Relaxed structures: In0.5Ga0.5As/In0.625Al0.375P on InP(001)

Each layer is strained to the substrate's lattice, and an alloy is one quasirandom cell.

A superlattice of the two layers (Al7As24Ga12In29P24), relaxed in r2SCAN:
96
Lattice="8.3226 0 0 0 8.3226 0 0 0 34.168" pbc="T T T"
Ga 8.312 4.181 0.725
Ga 4.167 4.18 0.752
Ga 4.17 8.301 0.757
In 8.309 8.308 0.753
As 2.074 4.164 2.055
As 6.242 4.241 2.115
As 2.187 0.005 2.166
As 6.131 8.235 2.227
Ga 6.2 6.199 3.611
In 2.123 2.124 3.668
In 6.206 2.115 3.657
In 2.113 6.207 3.661
As 8.2 6.24 5.027
As 4.279 6.137 5.147
As 0 2.074 5.163
As 4.169 2.19 5.283
Ga 4.207 4.206 6.664
In 8.284 4.201 6.652
In 4.202 8.285 6.663
In 8.274 8.275 6.66
As 2.186 4.271 8.055
As 6.141 4.166 8.175
As 2.076 8.212 8.169
As 6.239 0.004 8.29
In 2.114 2.114 9.559
Ga 6.204 2.119 9.582
Ga 2.119 6.204 9.553
Ga 6.212 6.212 9.568
As 0.003 6.14 10.858
As 8.217 2.187 10.968
As 4.166 6.239 10.964
As 4.264 2.078 11.075
Ga 4.195 4.196 12.366
Ga 8.283 4.203 12.352
Ga 4.204 8.282 12.378
In 8.287 8.287 12.369
As 2.077 4.168 13.64
As 6.239 4.271 13.77
As 2.189 8.322 13.75
As 6.138 8.208 13.881
In 2.125 2.12 15.254
In 6.205 2.112 15.271
In 2.117 6.207 15.264
Ga 6.199 6.202 15.299
As 8.233 6.242 16.676
As 0.011 2.073 16.759
As 4.244 6.126 16.798
As 4.158 2.19 16.881
Al 4.171 4.178 18.294
In 8.313 4.181 18.275
In 4.17 8.3 18.28
In 8.313 8.297 18.288
P 2.191 4.185 19.628
P 6.132 4.165 19.631
P 2.082 8.304 19.744
P 6.24 8.318 19.749
In 2.121 2.117 21.146
In 6.206 2.117 21.14
In 2.122 6.208 21.184
In 6.206 6.205 21.152
P 8.312 2.194 22.56
P 8.306 6.129 22.577
P 4.178 2.082 22.678
P 4.184 6.241 22.696
Al 4.196 0.003 23.915
In 8.277 0.004 23.903
Al 4.194 4.158 23.905
Al 8.287 4.158 23.893
P 2.079 4.16 25.041
P 2.187 0.001 25.157
P 6.239 4.159 25.22
P 6.124 0.002 25.334
In 2.119 2.118 26.543
Al 6.209 2.113 26.544
In 2.118 6.205 26.542
Al 6.209 6.209 26.545
P 8.221 2.08 27.82
P 8.222 6.243 27.824
P 4.27 2.192 27.939
P 4.269 6.132 27.943
In 4.199 0.003 29.294
In 8.286 0.003 29.288
Al 4.199 4.159 29.287
In 8.286 4.159 29.283
P 2.193 4.151 30.589
P 2.079 0.011 30.711
P 6.129 4.158 30.665
P 6.245 0.005 30.788
In 2.118 6.204 32.11
In 2.121 2.121 32.154
In 6.208 2.121 32.178
In 6.207 6.204 32.163
P 0.014 6.133 33.548
P 8.321 2.192 33.586
P 4.169 2.082 33.694
P 4.149 6.24 33.656
